Relaxed structures: Zn0.0625Cd0.9375Se/Cd0.5Mg0.5Se on Zn0.125Cd0.875Se(001)

Each layer is strained to the substrate's lattice, and an alloy is one quasirandom cell.

A superlattice of the two layers (Cd34Mg12Se48Zn2), relaxed in r2SCAN:
96
Lattice="8.5659 0 0 0 8.5659 0 0 0 36.2903" pbc="T T T"
Cd 4.285 4.297 0.747
Cd 8.56 4.293 0.716
Cd 4.284 8.555 0.744
Zn 8.555 8.551 0.745
Se 2.026 8.557 2.16
Se 6.533 8.563 2.176
Se 2.134 4.29 2.265
Se 6.429 4.284 2.279
Cd 2.122 2.11 3.761
Cd 6.441 2.112 3.778
Cd 2.123 6.454 3.779
Cd 6.442 6.453 3.783
Se 0.004 2.142 5.344
Se 4.277 2.136 5.312
Se 4.281 6.43 5.32
Se 0.001 6.425 5.353
Cd 0 0.003 6.89
Cd 4.282 0.003 6.878
Cd 0 4.281 6.898
Cd 4.281 4.281 6.89
Se 2.142 0.001 8.43
Se 6.423 0.001 8.429
Se 2.134 4.284 8.463
Se 6.431 4.284 8.462
Cd 2.11 2.124 10.003
Cd 6.456 2.125 10.003
Cd 2.11 6.444 10.003
Cd 6.456 6.443 10.004
Se 4.283 2.136 11.504
Se 4.282 6.431 11.507
Se 0.001 2.028 11.613
Se 0.001 6.541 11.615
Zn 0.003 0.003 13.044
Cd 0.002 4.284 13.031
Cd 4.279 4.282 13.033
Cd 4.281 0.002 13.06
Se 2.025 0.006 14.48
Se 6.541 0.003 14.472
Se 2.143 4.278 14.578
Se 6.421 4.282 14.568
Cd 2.126 2.113 16.096
Cd 6.439 2.114 16.076
Cd 2.129 6.454 16.076
Cd 6.438 6.454 16.072
Se 4.291 2.124 17.641
Se 4.285 6.449 17.627
Se 8.564 6.376 17.641
Se 8.557 2.182 17.66
Mg 4.296 4.291 19.045
Mg 8.556 4.286 19.121
Mg 4.294 8.565 19.081
Cd 8.549 8.555 19.141
Se 2.163 4.284 20.489
Se 6.406 4.341 20.532
Se 2.211 0 20.572
Se 6.348 8.518 20.617
Cd 2.167 2.168 22.088
Cd 6.404 2.171 22.071
Cd 2.17 6.4 22.095
Mg 6.406 6.405 22.071
Se 8.511 6.424 23.541
Se 8.564 2.149 23.607
Se 4.351 6.36 23.606
Se 4.289 2.194 23.669
Mg 4.297 4.297 25.126
Cd 8.547 4.309 25.143
Cd 4.306 8.541 25.12
Cd 8.552 8.548 25.131
Se 2.201 4.346 26.597
Se 6.358 4.285 26.651
Se 2.149 8.511 26.665
Se 6.424 8.561 26.721
Cd 2.171 2.168 28.119
Mg 6.404 2.163 28.099
Mg 2.166 6.403 28.128
Mg 6.401 6.399 28.113
Se 8.562 6.342 29.5
Se 4.352 2.163 29.65
Se 8.507 2.211 29.562
Se 4.288 6.405 29.591
Cd 8.538 8.541 30.988
Mg 4.3 8.551 31.016
Mg 4.305 4.301 31.092
Mg 8.551 4.297 31.052
Se 2.179 8.562 32.448
Se 2.122 4.288 32.471
Se 6.451 4.349 32.538
Se 6.376 8.499 32.52
Cd 2.109 2.127 34.013
Cd 6.456 2.128 34.004
Cd 2.113 6.441 34.03
Mg 6.452 6.439 34.041
Se 4.283 2.147 35.513
Se 4.332 6.422 35.474
Se 8.564 2.021 35.615
Se 8.519 6.542 35.577
